Relaxed structures: Au(111) on MgAl2O4(001) (spinel structure)

The metal film is strained to fit the substrate, and the learned potential PET-MAD placed it. DFT then relaxed the substrate's upper half and the film's two nearest planes, with the rest of the film rigid.

The substrate's slab alone (32 Al, 16 Mg and 64 O atoms), relaxed in r2SCAN+rVV10:
112
Lattice="5.7061 5.7061 0 -11.4121 11.4121 0 0 0 27.2334" pbc="T T F"
O 0 2.95 5.5
O 0.004 5.427 5.535
O -5.706 8.656 5.5
O -0.007 8.838 5.535
O -5.702 11.133 5.535
O -0.004 11.315 5.502
O -5.713 14.544 5.535
O -5.71 17.021 5.502
Mg -1.418 1.421 5.718
Mg 1.419 1.432 5.716
O -2.769 3.023 5.719
O 2.767 3.025 5.738
O -2.94 5.535 5.719
O 2.936 5.534 5.738
Mg -7.124 7.127 5.718
Mg -4.287 7.138 5.716
O -8.475 8.73 5.719
O -2.939 8.731 5.738
O -8.646 11.241 5.719
O -2.77 11.241 5.738
Al -1.378 4.291 5.783
Al 1.39 4.299 5.802
Al -7.084 9.997 5.783
Al -4.316 10.005 5.802
Al -1.391 9.967 5.802
Al 1.378 9.973 5.784
Al -7.097 15.674 5.802
Al -4.329 15.679 5.784
Mg -0.001 7.133 6.464
Mg -5.707 12.839 6.464
O -4.114 4.265 7.608
O -1.593 4.294 7.608
O 1.6 4.295 7.634
O 4.105 4.264 7.634
O -9.82 9.971 7.608
O -7.299 10 7.608
O -4.106 10.001 7.634
O -1.601 9.97 7.634
Al -2.826 5.7 7.714
O -4.065 7.128 7.731
O 4.064 7.136 7.731
Al 2.826 8.565 7.715
Al -8.533 11.407 7.714
O -9.771 12.834 7.731
O -1.642 12.842 7.731
Al -2.88 14.271 7.715
Al 2.828 5.705 7.757
O -1.541 7.128 7.762
O 1.539 7.137 7.762
Al -2.83 8.56 7.757
Al -2.878 11.411 7.757
O -7.247 12.835 7.762
O -4.167 12.843 7.762
Al -8.536 14.266 7.757
Mg 0 4.28 8.686
Mg -5.706 9.986 8.686
Mg 0 9.986 8.686
Mg -5.706 15.692 8.686
Al -1.424 1.452 9.616
O -2.848 5.819 9.613
O 2.85 5.922 9.643
Al -4.28 7.108 9.617
Al -7.13 7.158 9.616
O -2.849 8.345 9.644
O 2.849 8.446 9.612
O -8.554 11.526 9.613
O -2.857 11.628 9.643
Al -9.986 12.814 9.617
O -8.555 14.051 9.644
O -2.857 14.152 9.612
O 0.015 0.173 9.741
O -0.015 2.679 9.74
O -5.691 5.879 9.741
Al -1.42 7.106 9.66
Al 1.422 7.16 9.658
O -5.721 8.385 9.74
Al -7.126 12.812 9.66
Al -4.284 12.866 9.658
O -0.014 5.872 9.767
O 0.015 8.394 9.767
O -5.72 11.578 9.767
O -5.691 14.1 9.767
Mg -2.852 4.28 10.908
Mg -8.559 9.986 10.908
O -1.254 1.345 11.636
O 1.255 1.511 11.635
Al -0.019 2.888 11.571
Al -0.008 5.656 11.59
O -6.96 7.051 11.636
O -4.451 7.217 11.635
Al -5.725 8.594 11.571
Al 0.015 8.608 11.591
Al -5.714 11.362 11.59
Al 0.02 11.376 11.572
Al -5.692 14.314 11.591
Al -5.686 17.082 11.572
Mg 2.849 2.861 11.658
Mg 2.861 5.698 11.657
O 1.258 7.046 11.654
O -1.254 7.22 11.655
Mg -2.857 8.567 11.658
Mg -2.846 11.404 11.657
O -4.449 12.752 11.654
O -6.96 12.926 11.655
O -1.147 4.276 11.838
O -6.853 9.982 11.838
O 1.148 9.991 11.84
O -4.558 15.697 11.84
O 1.33 4.278 11.869
O -4.377 9.984 11.869
O -1.328 9.99 11.871
O -7.034 15.696 11.871

The strained film alone (68 Au atoms), relaxed in r2SCAN+rVV10:
68
Lattice="5.7061 5.7061 0 -11.4121 11.4121 0 0 0 27.2334" pbc="T T F"
Au 0.002 1.73 14.335
Au -1.676 4.08 14.335
Au 1.345 4.416 14.335
Au 4.366 4.751 14.335
Au -3.354 6.43 14.335
Au -0.333 6.765 14.335
Au 2.687 7.101 14.335
Au -8.053 8.444 14.335
Au -5.033 8.779 14.335
Au -2.012 9.115 14.335
Au 1.009 9.45 14.335
Au -9.732 10.793 14.335
Au -6.711 11.129 14.335
Au -3.69 11.465 14.335
Au -0.669 11.8 14.335
Au -8.389 13.478 14.335
Au -5.368 13.814 14.335
Au -1.598 2.359 16.636
Au 1.422 2.694 16.636
Au -3.277 4.708 16.636
Au -0.256 5.044 16.636
Au 2.765 5.38 16.636
Au -4.955 7.058 16.636
Au -1.934 7.394 16.636
Au 1.087 7.729 16.636
Au -6.633 9.408 16.636
Au -3.612 9.743 16.636
Au -0.592 10.079 16.636
Au -11.332 11.421 16.636
Au -8.311 11.757 16.636
Au -5.291 12.093 16.636
Au -2.27 12.428 16.636
Au -6.969 14.442 16.636
Au -3.948 14.778 16.636
Au -0.174 3.332 18.903
Au 2.846 3.668 18.903
Au -4.874 5.346 18.903
Au -1.853 5.682 18.903
Au 1.168 6.017 18.903
Au 4.189 6.353 18.903
Au -6.552 7.695 18.903
Au -3.531 8.031 18.903
Au -0.51 8.367 18.903
Au 2.511 8.702 18.903
Au -8.23 10.045 18.903
Au -5.209 10.381 18.903
Au -2.188 10.716 18.903
Au -9.908 12.395 18.903
Au -6.887 12.73 18.903
Au -3.867 13.066 18.903
Au -5.545 15.415 18.903
Au -0.063 1.654 21.27
Au -1.741 4.003 21.27
Au 1.28 4.339 21.27
Au 4.301 4.675 21.27
Au -3.419 6.353 21.27
Au -0.398 6.688 21.27
Au 2.623 7.024 21.27
Au -8.118 8.367 21.27
Au -5.097 8.702 21.27
Au -2.076 9.038 21.27
Au 0.944 9.374 21.27
Au -9.796 10.716 21.27
Au -6.776 11.052 21.27
Au -3.755 11.388 21.27
Au -0.734 11.723 21.27
Au -8.454 13.402 21.27
Au -5.433 13.737 21.27
